Relaxed structures: amorphous As24Sb13Ge11.5Se25.8Te25.8

A learned potential made each cell by melting and quenching, and set its density. DFT then relaxed only the atoms.

A cell of the glass (As19Ge9Sb11Se21Te21), relaxed in r2SCAN-D3:
81
Lattice="13.7137 0 0 0 13.7137 0 0 0 13.7137" pbc="T T T"
Te 7.632 7.854 0.153
Te 3.97 8.482 0.183
As 0.069 8.662 0.272
As 8.845 3.62 1.14
Sb 0.327 6.109 1.131
As 10.102 7.54 1.129
As 10.798 0.964 1.428
Ge 3.395 10.757 1.396
Se 8.4 1.267 1.498
Sb 10.165 11.389 1.705
Te 12.946 11.975 1.678
As 11.187 3.396 1.924
Se 5.618 4.685 1.939
As 5.26 12.153 2.183
As 13.441 9.588 2.545
Sb 6.296 7.43 2.624
Te 2.741 7.468 2.603
Se 1.889 3.816 3.045
Se 10.123 9.124 2.962
Se 6.84 10.456 2.973
Ge 7.742 4.232 3.239
As 2.057 9.91 3.319
Ge 4.133 4.017 3.708
Te 12.534 6.11 3.651
As 11.386 0.393 3.803
Se 8.285 6.418 4.04
Se 9.69 12.476 4.108
Se 4.726 1.904 4.534
As 7.738 2.168 4.703
Te 10.367 2.536 4.999
Sb 1.271 5.544 4.97
Ge 6.647 10.459 5.41
Te 3.359 12.602 5.453
Se 4.473 5.381 5.626
Se 5.129 8.752 6.014
Sb 11.856 8.314 6.118
Te 13.614 11.646 6.331
Se 8.636 9.721 6.403
Te 5.946 12.738 6.39
Sb 0.687 0.807 6.487
Te 10.81 5.718 6.611
Ge 4.945 3.216 6.651
As 2.223 10.561 6.696
Se 7.385 3.35 6.793
Se 0.582 7.906 7.059
Te 0.846 3.945 7.249
Sb 7.161 7.632 7.303
As 12.18 1.756 7.735
Se 10.693 13.445 7.727
Se 11.285 9.361 8.516
Sb 7.964 0.71 8.592
As 9.248 5.406 8.683
Te 1.879 0.258 9.115
Ge 4.462 3.26 9.147
Ge 2.46 11.292 9.063
Ge 13.313 8.319 9.23
Te 5.409 5.633 9.446
As 11.756 12.791 9.809
Se 5.577 1.356 9.899
As 13.148 1.108 9.958
As 2.131 3.342 9.96
Te 7.036 8.593 9.968
Se 4.536 11.194 10.065
As 10.572 3.92 10.223
Sb 2.258 6.047 10.252
Sb 9.673 7.48 10.35
Se 13.108 6.324 10.438
Te 8.292 12.315 10.54
As 8.985 2.052 10.675
Te 1.071 9.832 10.699
As 10.246 0.079 11.496
Te 9.125 5.227 12.029
Sb 4.117 13.255 12.097
Ge 2.594 3.099 12.458
Se 2.659 5.5 12.818
Te 11.349 9.048 13.106
Te 12.269 4.057 13.221
Te 6.347 12.152 13.469
Se 4.303 1.978 13.561
Se 2.214 12.146 13.63
Te 0.475 2.074 13.656

A cell of the glass (As20Ge10Sb10Se21Te21), relaxed in r2SCAN-D3:
82
Lattice="13.7498 0 0 0 13.7498 0 0 0 13.7498" pbc="T T T"
Te 11.471 6.087 0.127
Sb 5.93 11.676 0.198
Sb 9.6 2.409 0.262
Ge 10.003 9.913 0.253
Te 6.854 1.723 0.409
Te 9.88 12.576 0.36
As 0.177 3.755 0.634
As 3.575 4.701 0.818
As 2.337 2.549 1.04
As 2.75 10.415 1.821
Ge 7.915 8.163 1.895
Te 13.294 13.199 2.098
Se 8.136 5.813 2.283
Te 0.839 6.759 2.455
Se 10.089 9.132 2.517
Sb 0.267 9.582 2.534
Te 4.12 8.359 2.649
Se 5.312 13.094 2.609
Se 12.809 3.239 2.731
As 6.256 9.838 2.659
Se 4.572 4.843 2.983
Sb 9.346 12.478 3.193
Se 9.416 1.349 3.441
As 4.726 2.46 3.424
As 2.243 2.644 3.491
As 1.562 0.22 3.677
Sb 12.229 5.63 3.66
Sb 3.513 11.942 3.946
As 11.898 11.926 3.907
Ge 1.639 5.955 5.16
As 10.626 1.824 5.456
Se 11.768 8.978 5.646
Ge 12.127 13.611 5.644
Se 7.254 3.952 5.674
Ge 5.144 2.832 5.805
Te 1.709 8.63 5.925
As 0.749 0.399 5.996
Se 13.189 5.248 6.024
Te 5.989 10.134 6.099
Se 1.188 11.78 6.137
Te 8.679 10.582 6.321
As 9.644 8.147 6.515
Se 5.057 0.595 6.569
As 3.826 4.609 6.925
Te 9.106 0.731 7.299
As 13.324 8.764 7.458
Ge 8.2 3.108 7.652
Se 11.647 12.412 7.693
Se 2.388 2.979 7.826
Se 10.034 4.585 7.976
As 13.701 11.231 8.137
Se 6.707 6.836 8.589
As 10.413 8.05 8.928
Ge 5.19 5.021 8.978
Sb 5.9 10.414 9.017
Se 3.541 11.589 8.953
Te 2.941 7.45 9.133
Ge 0.794 4.354 9.152
Sb 4.707 0.533 9.273
Se 13.265 2.22 9.299
Te 7.124 12.887 9.693
Te 6.623 2.969 9.782
Sb 8.898 6.032 9.817
Te 9.233 10.011 10.126
As 1.379 8.998 10.52
Te 11.569 11.247 10.93
As 3.866 5.749 10.964
Te 9.761 1.818 11.22
Ge 12.084 2.923 11.172
Te 12.147 5.561 11.227
Ge 2.992 10.747 11.191
Se 2.193 4.085 11.287
Se 4.989 9.9 12.185
Te 1.849 12.704 12.401
As 11.772 9.098 12.501
Te 4.348 0.081 12.638
Te 1.378 7.77 12.829
Te 5.579 3.923 12.999
Se 13.047 1.915 13.126
Se 8.133 8.565 13.278
Sb 8.772 5.245 13.574
As 0.071 9.902 13.586

A cell of the glass (As19Ge9Sb11Se21Te21), relaxed in r2SCAN-D3:
81
Lattice="13.7137 0 0 0 13.7137 0 0 0 13.7137" pbc="T T T"
Sb 12.884 12.228 0.12
Se 3.558 2.11 0.201
Te 4.867 10.026 0.314
Se 13.235 1.08 0.353
Se 9.404 0.157 0.537
As 10.113 2.395 0.945
Se 8.972 10.266 0.861
As 6.02 7.714 0.959
Te 3.736 6.366 1.102
As 0.302 9.145 1.32
Se 1.241 11.312 1.443
Te 6.57 4.514 1.868
Te 12.079 5.612 2.197
As 9.754 8.452 2.186
As 3.49 2.475 2.59
Sb 6.037 1.397 2.746
Ge 9.175 4.965 2.727
Te 1.059 5.199 2.82
Ge 11.938 9.473 2.767
Sb 2.193 7.772 2.913
Sb 9.046 11.815 2.988
Se 9.573 2.586 3.235
Te 2.014 0.47 3.309
Se 11.673 11.79 3.26
Se 5.603 12.548 3.349
Te 6.535 9.013 4.413
As 9.083 9.475 4.371
Te 12.93 8.317 4.84
Te 4.654 5.491 5.01
Se 8.999 5.595 5.063
Te 2.705 10.892 5.227
Se 6.523 1.869 5.292
Ge 6.937 6.659 5.496
Sb 5.561 13.233 5.883
Te 2.221 1.173 6.021
As 7.88 11.808 6.153
Te 0.012 2.815 6.347
As 0.813 5.308 6.293
As 2.219 8.568 6.36
Te 9.819 13.496 6.431
Se 13.159 12.374 6.676
Se 12.274 5.751 7.147
Sb 12.22 10.001 7.136
Sb 4.574 3.794 7.228
As 1.612 11.789 7.511
Se 4.327 8.741 7.561
Se 7.474 6.738 7.839
Se 7.602 10.647 8.21
As 0.893 9.48 8.272
Se 9.428 3.198 8.434
Te 2.252 5.026 8.627
Ge 9.114 0.817 8.721
Se 6.655 0.7 8.836
As 5.99 5.347 9.004
Ge 4.08 6.931 9.057
Te 3.218 1.432 9.205
As 12.64 5.239 9.498
Te 12.664 1.437 9.567
Ge 6.448 12.179 9.638
Te 11.27 7.396 10.135
As 4.133 11.421 10.129
As 11.023 3.408 10.233
Te 11.374 11.043 10.308
Sb 10.556 0.037 10.927
Se 6.993 8.472 10.95
As 1.718 0.42 10.99
Se 3.344 7.689 11.201
Sb 0.278 11.033 11.417
Ge 4.91 9.489 11.502
Te 7.951 11.912 11.704
Se 7.107 2.282 11.966
Sb 6.293 6.364 12.326
Te 3.767 12.859 12.293
Se 8.79 5.555 12.469
As 0.307 8.489 12.621
Te 0.854 4.723 12.652
As 11.701 7.57 12.722
Ge 1.347 2.065 12.876
As 12.034 5.139 13.257
Sb 6.822 0.173 13.419
Ge 8.122 3.603 13.668

A cell of the glass (As20Ge9Sb10Se21Te21), relaxed in r2SCAN-D3:
81
Lattice="13.7028 0 0 0 13.7028 0 0 0 13.7028" pbc="T T T"
Ge 5.262 3.252 0.088
As 13.537 3.853 0.239
Ge 3.644 6.665 0.358
Sb 8.407 9.94 0.395
As 10.502 6.683 0.786
Te 12.326 8.595 0.919
Te 7.688 3.741 0.957
Ge 0.528 11.248 1.207
As 3.824 13.198 1.333
As 11.41 4.494 1.43
Te 7.862 13.253 1.372
As 9.868 1.205 1.542
Te 1.285 0.137 1.555
Se 1.629 6.27 1.58
Te 3.479 10.558 1.739
Te 3.695 2.783 2.11
Se 5.077 6.95 2.225
As 11.851 13.541 2.26
Se 7.397 9.55 2.835
As 11.127 11.345 3.209
As 6.981 2.897 3.327
As 13.627 2.936 3.275
Sb 3.304 5.431 3.359
Ge 7.747 11.77 3.516
Se 12.343 4.925 3.601
Te 9.422 2.173 4.011
Se 12.373 1.078 4.286
Ge 4.217 10.859 4.365
Te 13.497 11.367 4.48
Se 6.805 5.008 4.554
Se 5.811 12.618 4.598
Se 9.623 12.045 4.951
Se 11.35 8.064 5.226
Sb 2.2 0.963 5.421
Se 1.183 3.429 5.36
As 8.97 5.545 5.507
Se 4.981 8.886 5.511
Se 2.569 11.619 5.819
Se 1.476 7.744 5.961
Ge 13.31 9.221 5.95
As 4.727 1.694 6.261
As 9.052 3.321 6.675
Sb 4.541 4.33 6.802
As 3.187 9.119 7.096
As 11.313 3.325 7.355
As 7.741 6.595 7.392
Ge 10.581 8.708 7.394
Sb 11.297 0.681 7.508
Se 8.707 10.152 7.574
Te 8.381 0.424 7.758
Te 0.936 0.18 7.859
Se 12.565 9.803 8.163
Te 2.095 3.987 8.278
Te 6.868 4.334 8.546
As 5.018 1.336 8.643
Te 4.52 7.3 8.709
As 9.775 6.852 8.83
Te 5.563 12.482 8.9
Ge 2.578 1.593 9.298
Sb 8.512 8.987 9.917
Se 11.485 0.344 10.165
As 2.42 7.125 10.233
Sb 8.865 0.158 10.512
Te 3.498 11.794 10.592
Sb 11.28 3.126 10.863
Se 8.752 2.671 11.217
As 2.635 4.824 11.185
Se 10.255 10.338 11.279
Sb 5.613 9.266 11.446
Te 1.754 1.44 11.835
Sb 12.561 9.08 11.847
Te 0.025 5.493 11.893
Te 10.508 5.976 11.987
Se 5.717 1.349 12.322
Te 0.02 11.63 12.278
As 4.713 5.223 12.438
Te 2.875 8.629 12.454
Ge 3.781 13.64 12.542
Se 6.496 11.234 12.86
Se 12.301 1.994 12.996
Te 7.188 7.551 13.093

A cell of the glass (As19Ge9Sb11Se20Te20), relaxed in r2SCAN-D3:
79
Lattice="13.5878 0 0 0 13.5878 0 0 0 13.5878" pbc="T T T"
Se 10.787 0.159 0.393
As 10.442 6.346 0.645
Se 8.009 6.443 0.577
As 1.333 10.216 0.627
Te 9.44 10.368 1.001
As 1.409 6.604 1.117
Te 3.759 7.662 1.417
Sb 7.022 3.097 1.478
Ge 11.094 2.25 1.573
As 8.865 12.894 1.58
Se 5.812 0.805 1.781
Se 1.242 3.099 1.868
Sb 2.631 0.025 2.353
Se 0.07 13.192 2.542
Te 2.916 10.822 2.598
Sb 7.623 9.044 2.733
As 1.537 5.102 3.126
Te 9.199 2.65 3.248
Sb 13.066 1.956 3.377
Te 12.54 5.596 3.607
Se 7.538 5.493 3.939
As 9.802 7.964 3.921
Sb 4.942 5.596 4.159
Te 12.976 8.229 4.475
Se 7.694 11.104 4.461
Se 11.604 11.279 4.635
Te 4.732 2.898 4.886
Ge 9.678 10.038 5.231
As 1.716 7.533 5.611
As 8.781 6.539 5.73
Se 5.811 8.707 5.679
Te 4.494 13.116 5.871
Se 0.941 12.709 5.982
Sb 10.719 4.519 6.115
Se 1.289 3.435 6.271
As 4.61 6.763 6.577
Sb 12.238 12.123 7.045
Ge 0.793 5.742 7.103
Se 8.426 13.497 7.24
As 5.256 2.922 7.459
Ge 6.755 9.931 7.525
Ge 6.351 12.392 7.504
Ge 13.201 2.045 7.729
Te 1.77 9.123 7.696
Te 6.37 5.241 7.844
Te 9.377 9.499 7.752
As 12.078 6.048 7.872
Sb 2.609 12.449 7.938
As 12.799 9.613 8.037
Ge 2.87 3.382 8.164
Te 9.721 3.237 8.626
Se 2.18 5.489 9.082
Se 5.405 9.165 9.314
Te 1.744 1.333 9.408
Sb 12.308 3.97 9.517
Se 5.325 13.095 9.596
Sb 8.713 0.139 9.845
Te 11.561 13.485 10.258
Ge 13.376 9.939 10.425
Te 9.151 6.644 10.492
Ge 5.944 11.048 10.714
Se 8.297 11.217 10.785
As 1.883 11.122 10.939
Te 6.818 3.157 11.006
Se 5.297 6.612 11.437
Te 13.195 7.485 11.424
Se 4.368 2.961 11.614
Te 11.455 11.116 11.681
As 7.339 7.692 12.098
As 10.723 7.873 12.182
As 2.927 9.235 12.55
As 8.23 2.007 12.901
Se 2.005 5.135 12.88
As 0.901 12.331 12.905
Te 5.071 10.634 13.106
Te 11.261 4.071 13.217
Sb 4.538 5.019 13.345
Se 2.802 0.14 13.365
As 7.047 13.461 13.497

A cell of the glass (As20Ge10Sb10Se21Te21), relaxed in r2SCAN-D3:
82
Lattice="13.7498 0 0 0 13.7498 0 0 0 13.7498" pbc="T T T"
Te 12.425 0.418 0.033
Se 7.785 4.785 0.007
As 0.923 11.932 0.349
Se 4.446 0.989 0.578
Te 6.557 9.526 0.762
As 10.518 10.366 0.837
Te 8.49 13.685 1.008
Te 1.193 3.441 1.087
Ge 12.975 10.135 1.054
Se 11.335 6.366 1.192
Se 2.957 7.829 1.769
As 4.167 9.95 1.772
Ge 10.734 0.9 1.965
Se 10.595 3.192 2.496
Sb 5.027 5.585 2.719
As 4.432 1.603 2.896
As 9.598 11.297 2.949
Ge 3.032 3.688 2.956
Sb 1.478 12.154 2.979
As 6.373 3.167 3.211
As 7.311 10.322 3.169
Se 13.546 10.189 3.407
Te 5.95 12.512 3.536
Se 0.097 0.484 3.67
Te 0.472 6.507 3.777
As 11.64 13.225 3.821
Te 8.367 6.201 4.012
As 2.468 8.175 4.093
Ge 8.973 2.519 4.171
Te 10.58 9.387 4.529
Te 4.377 6.66 5.243
Te 2.2 2.97 5.335
As 8.255 8.494 5.383
Ge 7.801 13.04 5.468
As 6.057 3.557 5.622
Te 10.59 0.944 5.713
As 8.441 4.359 5.818
Te 11.943 5.151 6.068
Sb 1.049 5.367 6.236
Se 6.466 1.319 6.513
Se 6.88 11.158 6.843
Te 3.644 13.08 6.92
Se 0.467 10.774 7.031
Te 13.519 0.769 7.376
Te 9.128 7.93 7.834
Se 10.384 11.925 8.028
Se 4.55 9.065 8.119
As 11.564 3.68 8.178
As 1.43 12.613 8.22
Ge 8.539 10.43 8.342
Sb 2.165 8.052 8.421
Ge 8.14 1.906 8.595
Sb 12.282 10.358 8.835
Se 0.039 3.97 9.112
Ge 4.493 0.406 9.164
Se 3.579 2.625 9.383
Te 7.113 4.346 9.422
As 12.168 0.691 9.65
Se 2.86 5.829 9.62
As 10.448 5.358 9.658
Se 6.721 0.27 9.908
Se 12.483 6.622 10.281
Sb 4.808 10.1 10.487
Te 13.234 12.261 10.741
Te 7.707 10.505 10.786
Te 1.546 9.307 10.86
As 13.391 2.557 11.003
Se 3.289 13.179 11.01
As 2.258 1.646 11.105
Te 9.472 1.848 11.464
As 11.449 8.466 11.503
As 10.992 3.923 11.579
Sb 6.882 3.091 11.924
Te 5.423 7.771 11.906
Sb 2.781 6.757 12.026
Se 9.289 7.571 11.978
Se 4.465 4.561 12.901
Sb 10.295 12.468 12.908
Ge 9.927 5.603 13.16
Ge 3.106 2.679 13.286
Sb 13.086 7.686 13.537
Se 3.075 10.808 13.592
